Relaxed surfaces of Pb2MgTeO6 (Fm-3m)

Miller indices refer to the conventional cell with roughly a = 8.0 Å. A slab's termination, or an adsorbate's site, needn't be the most stable one. Unless it was free, the lattice is the bulk crystal's, which may come from another functional.

A (100) slab (3 Mg, 18 O, 6 Pb and 3 Te atoms), relaxed in r2SCAN with the first 10 atoms held:
30
Lattice="5.6396 0 0 0 5.6396 0 0 0 24.4718" pbc="T T F"
O 2.82 2.82 11.198
Pb 2.82 0 11.28
Pb 0 2.82 11.28
O 0 0 11.362
Te 0 0 13.274
O 1.352 1.352 13.274
O 4.288 1.352 13.274
Mg 2.82 2.82 13.274
O 1.352 4.288 13.274
O 4.288 4.288 13.274
O 0 0 7.191
Pb 2.82 0 7.367
Pb 0 2.82 7.367
O 2.82 2.82 7.353
Mg 0 0 9.172
O 1.464 1.464 9.269
O 4.176 1.464 9.269
Te 2.82 2.82 9.268
O 1.464 4.176 9.269
O 4.176 4.176 9.269
O 0 0 15.219
Pb 2.82 0 15.325
Pb 0 2.82 15.325
O 2.82 2.82 15.287
Mg 0 0 17.24
Te 2.82 2.82 17.153
O 1.482 1.482 17.27
O 4.157 1.482 17.27
O 1.482 4.157 17.27
O 4.157 4.157 17.27

A (100) slab (5 Mg, 30 O, 10 Pb and 5 Te atoms), relaxed in r2SCAN with the first 14 atoms held:
50
Lattice="5.6396 0 0 0 5.6396 0 0 0 34.3591" pbc="T T F"
O 2.82 2.82 15.103
Pb 2.82 0 15.186
Pb 0 2.82 15.186
O 0 0 15.268
Te 0 0 17.18
O 1.352 1.352 17.18
O 4.288 1.352 17.18
Mg 2.82 2.82 17.18
O 1.352 4.288 17.18
O 4.288 4.288 17.18
O 0 0 19.091
Pb 2.82 0 19.173
Pb 0 2.82 19.173
O 2.82 2.82 19.256
O 0 0 7.216
Pb 2.82 0 7.51
Te 0 0 9.053
O 1.463 1.313 9.139
O 4.176 1.313 9.139
O 1.463 4.326 9.139
O 4.176 4.326 9.139
Mg 2.82 2.82 9.336
O 0 0 11.006
Pb 2.82 0 11.098
Pb 0 2.82 11.201
O 2.82 2.82 11.286
Mg 0 0 13.161
O 1.448 1.475 13.181
O 4.192 1.475 13.181
Te 2.82 2.82 13.193
O 1.448 4.164 13.181
O 4.192 4.164 13.181
Mg 0 0 21.198
O 1.448 1.475 21.178
O 4.192 1.475 21.178
Te 2.82 2.82 21.166
O 1.448 4.164 21.178
O 4.192 4.164 21.178
O 2.82 2.82 23.073
Pb 0 2.82 23.158
Pb 2.82 0 23.261
O 0 0 23.353
Mg 2.82 2.82 25.023
O 1.463 1.313 25.221
O 4.176 1.313 25.221
O 1.463 4.326 25.221
O 4.176 4.326 25.221
Te 0 0 25.306
Pb 2.82 0 26.849
O 0 0 27.144
